Relaxed structures from a DFT study of Sn on Ge's site at the Lomer edge dislocation in Ge (Fd-3m)

They can include metastable forms and reference structures, such as a clean host or a free molecule. Learned potentials proposed many of the starting structures, and made any amorphous part.

The defect in the dipole's cell (Ge559Sn), relaxed in r2SCAN:
560
Lattice="19.962 -20.1924 -2.0262 19.9653 20.1924 1.9898 0 0 16.0607" pbc="T T T"
Ge 20.048 -18.035 -0.018
Ge 22.152 -16.592 -0.02
Ge 18.173 -16.546 -0.016
Ge 20.486 -12.271 -0.018
Ge 24.493 -12.279 -0.02
Ge 16.584 -12.21 -0.014
Ge 12.657 -12.084 -0.012
Ge 26.56 -10.86 -0.018
Ge 10.644 -10.761 -0.01
Ge 14.661 -10.763 -0.013
Ge 18.557 -10.793 -0.015
Ge 22.495 -10.823 -0.021
Ge 8.648 -6.773 -0.008
Ge 12.642 -6.771 -0.012
Ge 16.517 -6.608 -0.014
Ge 20.391 -6.492 -0.019
Ge 24.423 -6.453 -0.024
Ge 28.556 -6.303 -0.03
Ge 32.662 -6.303 -0.032
Ge 10.643 -5.474 -0.01
Ge 6.784 -5.265 -0.008
Ge 14.505 -5.264 -0.012
Ge 18.352 -5.057 -0.017
Ge 22.331 -5.034 -0.02
Ge 26.395 -4.956 -0.024
Ge 34.821 -4.957 -0.03
Ge 30.608 -4.758 -0.008
Ge 9.399 -1.311 -0.009
Ge 11.891 -1.311 -0.01
Ge 5.637 -0.822 -0.004
Ge 15.651 -0.821 -0.015
Ge 1.607 -0.746 -0.002
Ge 19.683 -0.746 -0.017
Ge 23.722 -0.692 -0.02
Ge 37.496 -0.691 -0.035
Ge 27.811 -0.535 -0.012
Ge 33.408 -0.534 -0.019
Ge 19.684 -19.444 1.99
Ge 22.331 -15.16 1.989
Ge 18.356 -15.129 1.991
Ge 20.393 -13.698 1.989
Ge 24.421 -13.743 1.987
Ge 16.517 -13.58 1.994
Ge 10.645 -9.426 1.998
Ge 14.661 -9.423 1.994
Ge 18.558 -9.398 1.992
Ge 22.497 -9.369 1.986
Ge 26.568 -9.345 1.982
Ge 30.608 -9.334 1.978
Ge 8.631 -8.102 2
Ge 12.656 -8.101 1.996
Ge 16.586 -7.978 1.993
Ge 20.486 -7.919 1.989
Ge 24.498 -7.92 1.984
Ge 28.582 -7.825 1.979
Ge 10.645 -4.173 1.998
Ge 6.871 -3.904 2
Ge 14.42 -3.904 1.996
Ge 18.17 -3.64 1.99
Ge 22.152 -3.6 1.987
Ge 26.266 -3.493 1.983
Ge 34.953 -3.492 1.977
Ge 30.609 -3.236 1.995
Ge 8.872 -2.598 1.998
Ge 12.417 -2.6 1.998
Ge 5.193 -2.219 2.003
Ge 16.096 -2.218 1.992
Ge 20.046 -2.154 1.99
Ge 24.066 -2.11 1.987
Ge 37.15 -2.109 1.972
Ge 28.234 -1.965 1.985
Ge 32.983 -1.965 1.978
Ge 8.275 1.97 2.002
Ge 13.016 1.97 1.995
Ge 4.105 2.111 2.006
Ge 17.185 2.112 1.991
Ge 21.206 2.157 1.988
Ge 25.152 2.227 1.989
Ge 36.067 2.229 1.978
Ge 28.838 2.607 1.981
Ge 32.381 2.605 1.98
Ge 10.644 3.238 1.999
Ge 6.302 3.494 2.002
Ge 14.986 3.494 1.995
Ge 19.101 3.601 1.991
Ge 23.08 3.646 1.989
Ge 26.833 3.908 1.982
Ge 34.384 3.909 1.978
Ge 30.61 4.181 1.981
Ge 8.619 7.824 2
Ge 12.673 7.824 1.998
Ge 16.761 7.913 1.997
Ge 20.768 7.921 1.989
Ge 24.669 7.982 1.984
Ge 28.598 8.107 1.982
Ge 10.645 9.334 1.998
Ge 14.693 9.332 2.002
Ge 18.758 9.369 1.992
Ge 22.697 9.401 1.986
Ge 26.593 9.428 1.983
Ge 24.738 13.584 1.984
Ge 16.833 13.739 1.994
Ge 20.863 13.701 1.989
Ge 22.901 15.135 1.987
Ge 18.922 15.159 1.99
Ge 20.047 -18.036 3.997
Ge 22.15 -16.594 3.994
Ge 18.173 -16.546 3.996
Ge 20.488 -12.271 3.997
Ge 24.499 -12.273 3.992
Ge 16.585 -12.21 4.001
Ge 12.658 -12.084 4.003
Ge 10.644 -10.761 4.005
Ge 14.661 -10.762 4.002
Ge 18.558 -10.792 3.999
Ge 22.497 -10.821 3.993
Ge 26.568 -10.848 3.99
Ge 8.647 -6.772 4.007
Ge 12.642 -6.771 4.004
Ge 16.518 -6.608 4.001
Ge 20.392 -6.492 3.996
Ge 24.425 -6.452 3.991
Ge 28.557 -6.306 3.988
Ge 32.661 -6.307 3.985
Ge 10.643 -5.474 4.006
Ge 6.783 -5.265 4.008
Ge 14.506 -5.265 4.003
Ge 18.353 -5.057 3.998
Ge 22.333 -5.034 3.995
Ge 26.397 -4.956 3.99
Ge 34.819 -4.956 3.984
Ge 30.608 -4.773 3.987
Ge 9.399 -1.311 4.006
Ge 11.891 -1.311 4.005
Ge 5.637 -0.823 4.011
Ge 15.652 -0.821 4
Ge 1.606 -0.747 4.013
Ge 19.684 -0.746 3.997
Ge 23.724 -0.692 3.994
Ge 37.495 -0.691 3.98
Ge 27.826 -0.549 3.991
Ge 33.393 -0.548 3.983
Ge 7.865 0.554 4.009
Ge 13.424 0.555 4.002
Ge 3.761 0.693 4.013
Ge 17.527 0.695 3.998
Ge 21.568 0.748 3.995
Ge 25.598 0.827 3.993
Ge 35.621 0.828 3.981
Ge 29.362 1.315 3.987
Ge 31.856 1.315 3.987
Ge 10.646 4.774 4.007
Ge 6.435 4.957 4.01
Ge 14.856 4.956 4.003
Ge 18.923 5.033 3.999
Ge 22.898 5.063 3.995
Ge 26.748 5.27 3.989
Ge 34.47 5.27 3.985
Ge 30.611 5.483 3.987
Ge 8.593 6.306 4.008
Ge 12.697 6.306 4.005
Ge 16.831 6.448 4.004
Ge 20.86 6.495 3.997
Ge 24.736 6.612 3.991
Ge 28.612 6.777 3.989
Ge 32.608 6.779 3.985
Ge 14.687 10.848 4.002
Ge 18.757 10.822 3.999
Ge 22.697 10.795 3.993
Ge 26.593 10.767 3.991
Ge 24.669 12.214 3.992
Ge 16.755 12.272 4.001
Ge 20.767 12.273 3.996
Ge 12.671 12.367 4.002
Ge 19.103 16.593 3.999
Ge 23.085 16.552 3.995
Ge 21.208 18.038 3.995
Ge 19.686 -19.444 6.005
Ge 22.331 -15.16 6.001
Ge 18.354 -15.131 6.006
Ge 20.392 -13.699 6.003
Ge 24.42 -13.743 5.997
Ge 16.516 -13.581 6.009
Ge 10.645 -9.426 6.013
Ge 14.661 -9.423 6.01
Ge 18.558 -9.398 6.007
Ge 22.497 -9.369 6.001
Ge 26.568 -9.345 5.998
Ge 30.608 -9.335 5.995
Ge 8.632 -8.102 6.015
Ge 12.656 -8.101 6.011
Ge 16.586 -7.978 6.009
Ge 20.486 -7.919 6.004
Ge 24.498 -7.92 5.999
Ge 28.582 -7.825 5.997
Ge 10.644 -4.173 6.013
Ge 6.871 -3.904 6.015
Ge 14.42 -3.904 6.011
Ge 18.17 -3.64 6.005
Ge 22.152 -3.6 6.002
Ge 26.266 -3.492 5.997
Ge 34.953 -3.492 5.99
Ge 30.61 -3.236 5.98
Ge 8.872 -2.598 6.013
Ge 12.417 -2.6 6.013
Ge 5.193 -2.219 6.019
Ge 16.096 -2.218 6.007
Ge 20.046 -2.154 6.005
Ge 24.066 -2.11 6.002
Ge 37.15 -2.109 5.987
Ge 28.234 -1.965 5.996
Ge 32.983 -1.964 5.989
Ge 8.275 1.97 6.016
Ge 13.015 1.97 6.01
Ge 4.105 2.111 6.021
Ge 17.186 2.112 6.006
Ge 21.207 2.156 6.002
Ge 25.152 2.227 5.996
Ge 36.067 2.229 5.985
Ge 28.838 2.607 5.993
Ge 32.381 2.605 5.993
Ge 10.644 3.238 6.013
Ge 6.303 3.494 6.016
Ge 14.986 3.494 6.01
Ge 19.102 3.599 6.006
Ge 23.08 3.646 6.001
Ge 26.834 3.908 5.996
Ge 34.384 3.909 5.992
Ge 30.61 4.181 5.993
Ge 8.62 7.827 6.014
Ge 12.672 7.827 6.012
Ge 16.756 7.919 6.009
Ge 20.767 7.921 6.004
Ge 24.668 7.983 5.999
Ge 28.598 8.107 5.997
Ge 10.645 9.335 6.013
Ge 14.685 9.344 6.01
Ge 18.756 9.37 6.007
Ge 22.696 9.401 6.001
Ge 26.593 9.428 5.999
Ge 24.738 13.584 5.999
Ge 16.83 13.74 6.009
Ge 20.862 13.701 6.004
Ge 22.9 15.134 6.002
Ge 18.921 15.159 6.005
Ge 20.047 -18.036 8.012
Ge 22.151 -16.592 8.009
Ge 18.171 -16.548 8.013
Ge 20.486 -12.272 8.011
Ge 24.493 -12.279 8.003
Ge 16.584 -12.211 8.016
Ge 12.657 -12.085 8.018
Ge 26.56 -10.859 7.998
Ge 10.644 -10.762 8.02
Ge 14.66 -10.763 8.017
Ge 18.556 -10.793 8.014
Ge 22.495 -10.823 8.007
Ge 8.648 -6.773 8.023
Ge 12.641 -6.771 8.019
Ge 16.517 -6.608 8.017
Ge 20.391 -6.492 8.011
Ge 24.423 -6.453 8.007
Ge 28.556 -6.304 8.005
Ge 32.661 -6.304 8.002
Ge 10.643 -5.474 8.021
Ge 6.784 -5.265 8.023
Ge 14.505 -5.264 8.018
Ge 18.352 -5.057 8.013
Ge 22.331 -5.034 8.01
Ge 26.395 -4.956 8.004
Ge 34.821 -4.956 7.997
Ge 30.608 -4.76 7.981
Ge 9.399 -1.311 8.021
Ge 11.891 -1.311 8.02
Ge 5.637 -0.822 8.026
Ge 15.651 -0.821 8.015
Ge 1.607 -0.746 8.028
Ge 19.683 -0.746 8.012
Ge 23.722 -0.692 8.009
Ge 37.496 -0.691 7.994
Ge 27.81 -0.535 7.993
Ge 33.409 -0.534 7.985
Ge 7.865 0.555 8.024
Ge 13.424 0.555 8.017
Ge 3.762 0.694 8.028
Ge 17.527 0.695 8.013
Ge 21.566 0.748 8.01
Ge 25.59 0.833 8.002
Ge 35.628 0.835 7.99
Ge 29.362 1.316 8
Ge 31.856 1.317 8
Ge 10.645 4.774 8.02
Ge 6.435 4.957 8.024
Ge 14.856 4.956 8.017
Ge 18.923 5.033 8.011
Ge 22.9 5.06 8.009
Ge 26.748 5.269 8.004
Ge 34.47 5.269 8
Ge 30.611 5.48 8.001
Ge 8.593 6.306 8.021
Ge 12.697 6.306 8.019
Ge 16.832 6.449 8.014
Ge 20.862 6.494 8.012
Ge 24.736 6.612 8.006
Ge 28.612 6.776 8.004
Ge 32.607 6.778 8
Ge 14.687 10.847 8.019
Ge 18.757 10.822 8.015
Ge 22.697 10.795 8.008
Ge 26.594 10.767 8.006
Ge 24.669 12.214 8.007
Ge 16.755 12.272 8.016
Ge 20.767 12.273 8.011
Ge 12.671 12.367 8.02
Ge 19.103 16.593 8.013
Ge 23.085 16.552 8.01
Ge 21.208 18.038 8.01
Ge 30.609 -3.135 9.908
Ge 19.684 -19.444 10.02
Ge 22.331 -15.159 10.017
Ge 18.354 -15.131 10.021
Ge 20.392 -13.699 10.018
Ge 24.421 -13.742 10.014
Ge 16.516 -13.581 10.024
Ge 10.645 -9.426 10.028
Ge 14.66 -9.424 10.024
Ge 18.555 -9.399 10.022
Ge 22.493 -9.371 10.015
Ge 26.555 -9.362 10.002
Ge 30.608 -9.339 10.012
Ge 8.632 -8.103 10.03
Ge 12.656 -8.101 10.026
Ge 16.584 -7.979 10.024
Ge 20.483 -7.92 10.019
Ge 24.493 -7.922 10.013
Ge 28.561 -7.851 9.998
Ge 10.644 -4.173 10.028
Ge 6.871 -3.904 10.03
Ge 14.419 -3.903 10.026
Ge 18.169 -3.64 10.02
Ge 22.151 -3.599 10.017
Ge 26.268 -3.494 10.011
Ge 34.95 -3.494 10.004
Ge 8.873 -2.598 10.029
Ge 12.417 -2.599 10.028
Ge 5.193 -2.219 10.034
Ge 16.096 -2.218 10.022
Ge 20.046 -2.154 10.02
Ge 24.068 -2.11 10.017
Ge 37.149 -2.109 10.002
Ge 28.224 -1.942 9.993
Ge 32.993 -1.942 9.985
Ge 8.274 1.97 10.031
Ge 13.016 1.97 10.025
Ge 4.105 2.111 10.036
Ge 17.186 2.112 10.021
Ge 21.207 2.156 10.018
Ge 25.155 2.224 10.015
Ge 36.063 2.225 10.004
Ge 28.838 2.605 10.008
Ge 32.381 2.604 10.008
Ge 10.644 3.238 10.028
Ge 6.302 3.494 10.031
Ge 14.986 3.494 10.025
Ge 19.101 3.6 10.021
Ge 23.082 3.644 10.018
Ge 26.834 3.908 10.011
Ge 34.383 3.908 10.007
Ge 30.61 4.179 10.009
Ge 8.619 7.824 10.029
Ge 12.673 7.824 10.026
Ge 16.761 7.913 10.02
Ge 20.769 7.92 10.018
Ge 24.669 7.982 10.014
Ge 28.598 8.105 10.012
Ge 10.645 9.334 10.028
Ge 14.693 9.332 10.019
Ge 18.758 9.369 10.021
Ge 22.697 9.4 10.015
Ge 26.593 9.427 10.013
Ge 24.738 13.584 10.014
Ge 16.832 13.739 10.024
Ge 20.863 13.701 10.02
Ge 22.901 15.135 10.017
Ge 18.922 15.159 10.02
Ge 20.047 -18.036 12.028
Ge 22.151 -16.592 12.025
Ge 18.171 -16.548 12.028
Ge 20.486 -12.272 12.027
Ge 24.496 -12.276 12.022
Ge 16.584 -12.211 12.031
Ge 12.657 -12.085 12.033
Ge 26.563 -10.854 12.02
Ge 10.644 -10.762 12.036
Ge 14.66 -10.763 12.032
Ge 18.556 -10.793 12.03
Ge 22.495 -10.822 12.024
Ge 8.649 -6.773 12.038
Ge 12.64 -6.771 12.034
Ge 16.513 -6.608 12.032
Ge 20.381 -6.493 12.026
Ge 24.398 -6.454 12.022
Ge 28.458 -6.379 12.019
Ge 32.76 -6.38 12.015
Ge 10.644 -5.474 12.036
Ge 6.787 -5.265 12.038
Ge 14.503 -5.264 12.034
Ge 18.346 -5.057 12.028
Ge 22.316 -5.034 12.025
Ge 26.362 -4.963 12.021
Ge 34.854 -4.963 12.014
Sn 30.608 -4.761 12.018
Ge 9.399 -1.311 12.036
Ge 11.891 -1.311 12.036
Ge 5.637 -0.822 12.042
Ge 15.652 -0.821 12.03
Ge 1.605 -0.746 12.043
Ge 19.685 -0.746 12.028
Ge 23.726 -0.693 12.025
Ge 37.493 -0.691 12.01
Ge 27.829 -0.546 12.021
Ge 33.389 -0.545 12.013
Ge 7.865 0.555 12.039
Ge 13.424 0.556 12.032
Ge 3.761 0.694 12.043
Ge 17.528 0.695 12.028
Ge 21.568 0.749 12.025
Ge 25.599 0.827 12.023
Ge 35.619 0.827 12.012
Ge 29.363 1.319 12.017
Ge 31.855 1.319 12.017
Ge 10.645 4.774 12.036
Ge 6.434 4.956 12.039
Ge 14.857 4.956 12.032
Ge 18.922 5.034 12.028
Ge 22.9 5.06 12.025
Ge 26.748 5.268 12.02
Ge 34.47 5.268 12.015
Ge 30.61 5.479 12.017
Ge 8.592 6.306 12.037
Ge 12.697 6.305 12.034
Ge 16.83 6.45 12.031
Ge 20.862 6.494 12.027
Ge 24.737 6.611 12.021
Ge 28.612 6.775 12.019
Ge 32.607 6.777 12.015
Ge 14.699 10.831 12.023
Ge 18.761 10.821 12.029
Ge 22.699 10.794 12.023
Ge 26.594 10.767 12.021
Ge 24.671 12.213 12.022
Ge 12.692 12.341 12.021
Ge 16.76 12.271 12.03
Ge 20.77 12.273 12.026
Ge 19.104 16.594 12.028
Ge 23.086 16.552 12.025
Ge 21.208 18.038 12.025
Ge 19.686 -19.444 14.035
Ge 22.331 -15.159 14.033
Ge 18.354 -15.131 14.036
Ge 20.392 -13.699 14.034
Ge 24.421 -13.742 14.03
Ge 16.516 -13.581 14.039
Ge 10.645 -9.426 14.043
Ge 14.66 -9.424 14.04
Ge 18.555 -9.399 14.038
Ge 22.493 -9.371 14.032
Ge 26.555 -9.363 14.039
Ge 30.608 -9.339 14.023
Ge 8.632 -8.103 14.045
Ge 12.656 -8.102 14.041
Ge 16.584 -7.979 14.039
Ge 20.483 -7.92 14.035
Ge 24.493 -7.922 14.03
Ge 28.56 -7.852 14.039
Ge 10.644 -4.173 14.044
Ge 6.871 -3.904 14.045
Ge 14.419 -3.903 14.041
Ge 18.169 -3.639 14.036
Ge 22.151 -3.599 14.033
Ge 26.267 -3.494 14.03
Ge 34.951 -3.494 14.024
Ge 8.873 -2.598 14.044
Ge 12.417 -2.6 14.043
Ge 5.194 -2.219 14.049
Ge 16.096 -2.218 14.038
Ge 20.045 -2.154 14.036
Ge 24.067 -2.11 14.033
Ge 37.149 -2.109 14.017
Ge 28.223 -1.942 14.048
Ge 32.994 -1.942 14.041
Ge 8.275 1.97 14.047
Ge 13.016 1.97 14.04
Ge 17.186 2.112 14.036
Ge 21.207 2.156 14.033
Ge 25.155 2.224 14.031
Ge 36.063 2.225 14.02
Ge 28.838 2.605 14.026
Ge 32.381 2.603 14.026
Ge 10.644 3.239 14.044
Ge 6.302 3.494 14.047
Ge 14.986 3.494 14.04
Ge 19.101 3.601 14.036
Ge 23.082 3.644 14.033
Ge 26.834 3.908 14.028
Ge 34.383 3.908 14.024
Ge 30.61 4.179 14.026
Ge 8.618 7.824 14.045
Ge 12.674 7.823 14.042
Ge 16.758 7.917 14.039
Ge 20.769 7.921 14.034
Ge 24.669 7.982 14.029
Ge 28.598 8.105 14.027
Ge 10.645 9.329 14.044
Ge 14.688 9.339 14.041
Ge 18.757 9.369 14.037
Ge 22.697 9.4 14.031
Ge 26.593 9.427 14.029
Ge 24.743 13.584 14.029
Ge 16.857 13.738 14.039
Ge 20.874 13.7 14.035
Ge 22.908 15.135 14.033
Ge 18.938 15.159 14.036
Ge 30.61 -3.134 14.127
Ge 4.105 2.111 14.051
Ge 13.423 0.555 16.048
Ge 17.527 0.695 16.044
Ge 21.566 0.749 16.04
Ge 25.591 0.833 16.044
Ge 35.628 0.834 16.033
Ge 29.362 1.317 16.035
Ge 31.856 1.317 16.034
Ge 14.857 4.956 16.048
Ge 18.922 5.034 16.043
Ge 22.9 5.061 16.04
Ge 26.748 5.269 16.035
Ge 34.47 5.269 16.031
Ge 30.611 5.48 16.033
Ge 16.83 6.45 16.047
Ge 20.861 6.494 16.042
Ge 24.736 6.612 16.037
Ge 28.612 6.776 16.035
Ge 32.607 6.778 16.031
Ge 18.761 10.821 16.046
Ge 22.699 10.795 16.039
Ge 26.594 10.767 16.036
Ge 24.67 12.213 16.037
Ge 16.759 12.27 16.047
Ge 20.77 12.273 16.042
Ge 19.104 16.594 16.044
Ge 23.086 16.552 16.041
Ge 21.209 18.038 16.041
Ge 7.865 0.555 16.055
Ge 3.762 0.694 16.059
Ge 10.645 4.774 16.052
Ge 6.434 4.956 16.055
Ge 8.592 6.306 16.053
Ge 12.697 6.305 16.05
Ge 14.699 10.83 16.06
Ge 12.693 12.341 16.063
